Relaxed point defects in LiMgSb (F-43m)

Each is one defect in a periodic cell, named by the atoms that it adds and removes. Nearby atoms may have rearranged, and its site needn't be the most stable one. Unless it was free, the lattice is the bulk crystal's, which may come from another functional.

One interstitial H atom (HLi16Mg16Sb16, charge +1), relaxed in r2SCAN:
49
Lattice="-6.6325 6.6325 -6.6325 6.6325 6.6325 -6.6325 -6.6325 -6.6325 -6.6325" pbc="T T T"
Sb -4.892 8.207 -18.149
Mg -6.666 6.548 -16.512
Sb -4.969 4.932 -14.901
Mg -0.157 3.499 -13.417
Li -6.624 -0.005 -13.251
Li -9.892 3.333 -13.265
Mg -6.628 3.287 -13.251
Li -6.618 6.63 -13.259
Mg -3.329 6.62 -13.255
Li -3.329 9.933 -13.254
Li -0.077 13.13 -13.337
Mg -3.322 -0.009 -13.243
Li -3.345 3.288 -13.237
Sb -4.97 1.64 -11.593
Sb -8.269 4.988 -11.612
Sb -1.658 4.974 -11.586
Sb -4.962 8.274 -11.604
Sb 1.648 8.279 -11.615
Sb -1.654 11.583 -11.606
Mg -6.619 -0.015 -9.96
Li -3.309 -0.004 -9.956
Li -6.618 3.303 -9.96
Mg -6.608 6.627 -9.952
Li -9.841 -0.221 -9.851
Mg -3.318 3.292 -9.942
Li -0.007 3.33 -9.9
Li -3.322 6.631 -9.94
Mg 0.004 6.639 -9.938
Mg -3.309 9.923 -9.948
Li 0.002 9.919 -9.946
Sb -4.952 -1.661 -8.286
Sb -8.341 1.638 -8.342
Sb -1.652 1.644 -8.294
Sb -4.972 4.956 -8.283
Sb 1.652 4.985 -8.274
Sb -1.662 8.277 -8.278
Mg -3.245 6.55 -6.656
Li -6.629 0.027 -6.632
Mg -3.306 0.007 -6.625
Mg -6.644 3.289 -6.646
Li -3.313 3.288 -6.629
Mg 0.013 3.284 -6.632
H -6.124 -4.915 -6.163
Sb -1.633 4.929 -4.969
Mg -3.257 -3.163 -3.262
Li -3.327 0.008 -3.33
Mg -3.326 3.281 -3.326
Li 0.029 3.287 -3.342
Sb -1.663 1.638 -1.663
